Relaxed structures: Cu(111) on LaOBr(001) (matlockite structure)

The metal film is strained to fit the substrate, and the learned potential PET-MAD placed it. DFT then relaxed the substrate's upper half and the film's two nearest planes, with the rest of the film rigid.

The interface (20 Br, 60 Cu, 20 La and 20 O atoms), relaxed in r2SCAN+rVV10:
120
Lattice="4.1434 8.2869 0 -8.2869 4.1434 0 0 0 32.8118" pbc="T T F"
Br -6.217 4.141 5.5
Br -2.073 4.141 5.5
Br 2.07 4.141 5.5
Br -2.073 8.285 5.5
Br 2.07 8.285 5.5
La -0.002 2.07 7.087
La -4.145 6.213 7.087
La -0.002 6.213 7.087
La -4.145 10.357 7.087
La -0.002 10.357 7.087
O -2.074 2.07 8.278
O -4.146 4.142 8.278
O -0.002 4.142 8.278
O -6.217 6.213 8.278
O -2.074 6.213 8.278
O 2.07 6.213 8.278
O -4.146 8.285 8.278
O -0.002 8.285 8.278
O 4.141 8.285 8.278
O -2.074 10.357 8.278
La -6.217 4.142 9.472
La -2.074 4.142 9.472
La 2.07 4.142 9.472
La -2.073 8.285 9.472
La 2.07 8.285 9.472
Br -4.143 2.072 10.97
Br 0 2.072 10.97
Br -4.143 6.215 10.97
Br 0 6.215 10.97
Br -4.143 10.359 10.97
Br -6.215 4.142 13.035
Br -2.072 4.142 13.035
Br 2.071 4.142 13.034
Br -2.071 8.286 13.035
Br 2.071 8.287 13.035
La 0 2.069 14.528
La -4.142 6.213 14.525
La -0.002 6.214 14.526
La -4.144 10.357 14.527
La 0 10.357 14.531
O -2.071 2.069 15.727
O -4.143 4.144 15.729
O -0.001 4.142 15.724
O -6.213 6.213 15.725
O -2.072 6.213 15.73
O 2.07 6.214 15.725
O -4.143 8.284 15.721
O 0 8.283 15.729
O 4.143 8.285 15.727
O -2.072 10.357 15.725
La -6.215 4.142 16.919
La -2.07 4.14 16.92
La -6.215 8.285 16.913
La -2.074 8.287 16.919
La 2.072 8.284 16.92
Br 0.012 2.076 18.447
Br -4.145 10.348 18.442
Br -0.003 10.359 18.44
Br -4.142 6.226 18.454
Br 0 6.204 18.454
Cu -1.003 0.877 21.241
Cu -2.911 2.561 21.236
Cu -0.444 3.382 21.23
Cu -6.786 5.86 21.241
Cu 0.118 5.864 21.185
Cu -4.302 6.691 21.187
Cu 2.605 6.698 21.243
Cu -3.745 9.175 21.223
Cu -1.268 9.995 21.231
Cu -3.181 11.679 21.246
Cu -4.875 4.201 21.251
Cu 2.053 4.207 21.257
Cu -2.365 5.023 21.253
Cu -1.818 7.534 21.254
Cu 0.686 8.355 21.251
Cu 0.04 1.952 23.237
Cu -4.379 2.775 23.237
Cu -1.89 3.604 23.238
Cu -6.314 4.439 23.242
Cu 0.588 4.439 23.227
Cu -3.827 5.27 23.233
Cu -1.33 6.097 23.23
Cu -5.751 6.919 23.228
Cu 1.138 6.909 23.23
Cu -3.285 7.74 23.226
Cu 3.637 7.75 23.239
Cu -0.78 8.583 23.239
Cu -5.198 9.415 23.237
Cu 1.698 9.413 23.24
Cu -2.722 10.232 23.234
Cu -1.412 2.171 25.25
Cu -5.832 3 25.25
Cu 1.074 3 25.25
Cu -3.346 3.828 25.25
Cu -7.766 4.657 25.25
Cu -0.86 4.657 25.25
Cu -5.28 5.486 25.25
Cu 1.626 5.486 25.25
Cu -2.794 6.314 25.25
Cu -0.308 7.143 25.25
Cu -4.727 7.972 25.25
Cu 2.178 7.972 25.25
Cu -2.241 8.801 25.25
Cu 0.245 9.629 25.25
Cu -4.175 10.458 25.25
Cu -0.952 0.79 27.306
Cu -2.886 2.447 27.306
Cu -0.4 3.276 27.306
Cu -4.819 4.105 27.306
Cu -2.333 4.933 27.306
Cu -6.753 5.762 27.306
Cu 0.153 5.762 27.306
Cu -4.267 6.591 27.306
Cu 2.639 6.591 27.306
Cu -1.781 7.419 27.306
Cu -6.201 8.248 27.306
Cu 0.705 8.248 27.306
Cu -3.714 9.077 27.306
Cu -1.228 9.905 27.306
Cu -3.162 11.563 27.306

The substrate's slab alone (20 Br, 20 La and 20 O atoms), relaxed in r2SCAN+rVV10:
60
Lattice="4.1434 8.2869 0 -8.2869 4.1434 0 0 0 32.8118" pbc="T T F"
Br -6.217 4.141 5.5
Br -2.073 4.141 5.5
Br 2.07 4.141 5.5
Br -2.073 8.285 5.5
Br 2.07 8.285 5.5
La -0.002 2.07 7.087
La -4.145 6.213 7.087
La -0.002 6.213 7.087
La -4.145 10.357 7.087
La -0.002 10.357 7.087
O -2.074 2.07 8.278
O -4.146 4.142 8.278
O -0.002 4.142 8.278
O -6.217 6.213 8.278
O -2.074 6.213 8.278
O 2.07 6.213 8.278
O -4.146 8.285 8.278
O -0.002 8.285 8.278
O 4.141 8.285 8.278
O -2.074 10.357 8.278
La -6.217 4.142 9.472
La -2.074 4.142 9.472
La 2.07 4.142 9.472
La -2.073 8.285 9.472
La 2.07 8.285 9.472
Br -4.143 2.072 10.97
Br 0 2.072 10.97
Br -4.143 6.215 10.97
Br 0 6.215 10.97
Br -4.143 10.359 10.97
Br -6.215 4.143 13.006
Br -2.072 4.143 13.006
Br 2.072 4.143 13.006
Br -2.072 8.287 13.006
Br 2.072 8.287 13.006
La -0.002 2.07 14.503
La -4.145 6.213 14.503
La -0.002 6.213 14.503
La -4.145 10.357 14.503
La -0.002 10.357 14.503
O -2.074 2.07 15.696
O -4.146 4.141 15.696
O -0.003 4.141 15.696
O -6.218 6.213 15.696
O -2.074 6.213 15.696
O 2.069 6.213 15.696
O -4.146 8.285 15.696
O -0.002 8.285 15.696
O 4.141 8.285 15.696
O -2.074 10.357 15.696
La -6.218 4.141 16.887
La -2.074 4.141 16.887
La 2.069 4.141 16.887
La -2.074 8.285 16.887
La 2.069 8.285 16.887
Br -0.002 2.07 18.474
Br -4.146 6.213 18.474
Br -0.002 6.213 18.474
Br -4.146 10.356 18.474
Br -0.002 10.356 18.474

The strained film alone (60 Cu atoms), relaxed in r2SCAN+rVV10:
60
Lattice="4.1434 8.2869 0 -8.2869 4.1434 0 0 0 32.8118" pbc="T T F"
Cu -0.987 0.902 20.82
Cu -2.921 2.559 20.82
Cu -0.434 3.388 20.82
Cu -4.854 4.216 20.82
Cu 2.052 4.216 20.82
Cu -2.368 5.045 20.82
Cu -6.788 5.874 20.82
Cu 0.118 5.874 20.82
Cu -4.302 6.702 20.82
Cu 2.604 6.702 20.82
Cu -1.816 7.531 20.82
Cu 0.67 8.36 20.82
Cu -3.749 9.189 20.82
Cu -1.263 10.017 20.82
Cu -3.197 11.675 20.82
Cu 0.034 1.98 22.826
Cu -4.385 2.808 22.826
Cu -1.899 3.637 22.826
Cu -6.319 4.466 22.826
Cu 0.587 4.466 22.826
Cu -3.833 5.294 22.826
Cu -1.347 6.123 22.826
Cu -5.766 6.952 22.826
Cu 1.139 6.952 22.826
Cu -3.28 7.781 22.826
Cu 3.625 7.78 22.826
Cu -0.794 8.609 22.826
Cu -5.214 9.438 22.826
Cu 1.692 9.438 22.826
Cu -2.728 10.267 22.826
Cu -1.432 2.235 24.849
Cu -5.852 3.063 24.849
Cu 1.054 3.063 24.849
Cu -3.365 3.892 24.849
Cu -7.785 4.721 24.849
Cu -0.879 4.721 24.849
Cu -5.299 5.549 24.849
Cu 1.607 5.549 24.849
Cu -2.813 6.378 24.849
Cu -0.327 7.207 24.849
Cu -4.747 8.035 24.849
Cu 2.159 8.035 24.849
Cu -2.261 8.864 24.849
Cu 0.225 9.693 24.849
Cu -4.194 10.521 24.849
Cu -0.971 0.853 26.905
Cu -2.905 2.511 26.905
Cu -0.419 3.34 26.905
Cu -4.839 4.168 26.905
Cu 2.067 4.168 26.905
Cu -2.353 4.997 26.905
Cu -6.772 5.826 26.905
Cu 0.133 5.826 26.905
Cu -4.286 6.654 26.905
Cu 2.62 6.654 26.905
Cu -1.8 7.483 26.905
Cu 0.686 8.312 26.905
Cu -3.734 9.14 26.905
Cu -1.248 9.969 26.905
Cu -3.181 11.626 26.905
